Relaxed surfaces of Ca3CuAg (P21/m)

Miller indices refer to the conventional cell with roughly a = 8.1 Å, b = 4.3 Å, c = 8.6 Å, beta = 109.3°. A slab's termination, or an adsorbate's site, needn't be the most stable one. Unless it was free, the lattice is the bulk crystal's, which may come from another functional.

A (100) slab (4 Ag, 12 Ca and 4 Cu atoms), relaxed in r2SCAN:
20
Lattice="4.2398 0 0 0 8.6032 0 0 0 28.1525" pbc="T T F"
Ca 3.18 6.949 7.498
Ca 1.06 3.674 7.784
Ag 1.06 0.398 8.21
Cu 3.18 4.632 9.756
Ca 3.18 1.616 9.947
Ca 1.06 6.769 10.62
Cu 1.06 3.761 10.694
Ca 1.06 1.414 12.711
Ca 3.18 4.488 12.879
Ag 3.18 7.791 12.909
Ag 1.06 3.467 15.243
Ca 1.06 6.771 15.273
Ca 3.18 1.241 15.442
Ca 3.18 4.49 17.533
Cu 3.18 7.497 17.458
Ca 1.06 1.039 18.206
Cu 1.06 6.626 18.397
Ag 3.18 2.257 19.943
Ca 3.18 7.585 20.368
Ca 1.06 4.309 20.655

A (101) slab (6 Ag, 18 Ca and 6 Cu atoms), relaxed in r2SCAN:
30
Lattice="4.2398 0 0 0 13.6105 0 0 0 28.9214" pbc="T T F"
Ca 1.06 1.839 7.897
Ca 1.06 9.678 8.302
Ca 1.06 5.795 8.696
Cu 3.18 3.568 9.22
Ag 1.06 12.693 9.656
Ag 3.18 7.961 9.852
Cu 1.06 3.349 10.341
Ca 3.18 1.065 10.76
Ca 3.18 10.958 10.941
Ca 3.18 5.215 11.761
Ca 1.06 8.359 12.32
Ca 1.06 2.561 13.234
Ca 1.06 12.445 13.531
Cu 3.18 10.219 13.901
Ag 1.06 5.624 14.212
Ag 3.18 0.87 14.71
Cu 1.06 9.886 15.02
Ca 3.18 7.659 15.39
Ca 3.18 3.933 15.688
Ca 3.18 11.746 16.601
Ca 1.06 1.279 17.16
Ca 1.06 9.147 17.98
Ca 1.06 5.429 18.161
Cu 3.18 3.145 18.58
Ag 1.06 12.144 19.07
Ag 3.18 7.412 19.266
Cu 1.06 2.926 19.701
Ca 3.18 0.699 20.225
Ca 3.18 10.427 20.619
Ca 3.18 4.655 21.024

A (10-1) slab (4 Ag, 12 Ca and 4 Cu atoms), relaxed in r2SCAN:
20
Lattice="4.2398 0 0 0 9.6893 0 0 0 26.5326" pbc="T T F"
Ca 3.18 1.495 7.576
Ag 3.18 6.998 7.762
Ca 1.06 4.658 8.233
Ca 1.06 8.667 9.108
Cu 1.06 1.991 9.611
Cu 3.18 3.19 9.957
Ca 3.18 6.256 10.763
Ca 3.18 0.618 11.631
Ca 1.06 3.637 12.161
Ag 1.06 7.956 12.248
Ag 3.18 2.607 14.285
Ca 3.18 6.926 14.372
Ca 1.06 0.256 14.902
Ca 1.06 4.307 15.769
Cu 1.06 7.373 16.576
Cu 3.18 8.572 16.922
Ca 3.18 1.896 17.425
Ca 3.18 5.906 18.3
Ag 1.06 3.566 18.77
Ca 1.06 9.068 18.956

A (001) slab (4 Ag, 12 Ca and 4 Cu atoms), relaxed in r2SCAN:
20
Lattice="4.2398 0 0 0 8.0962 0 0 0 30.0649" pbc="T T F"
Ca 3.18 7.899 7.49
Ca 1.06 2.81 8.783
Ag 3.18 5.155 8.896
Cu 3.18 1.193 10.312
Ca 1.06 6.956 10.313
Cu 1.06 1.621 11.509
Ca 3.18 3.945 11.719
Ca 3.18 0.027 13.111
Ag 1.06 5.765 13.405
Ca 1.06 2.7 14.451
Ca 3.18 5.396 15.614
Ag 3.18 2.332 16.66
Ca 1.06 8.069 16.953
Ca 1.06 4.151 18.346
Cu 3.18 6.476 18.556
Ca 3.18 1.14 19.752
Cu 1.06 6.904 19.753
Ag 1.06 2.941 21.169
Ca 3.18 5.286 21.282
Ca 1.06 0.197 22.575
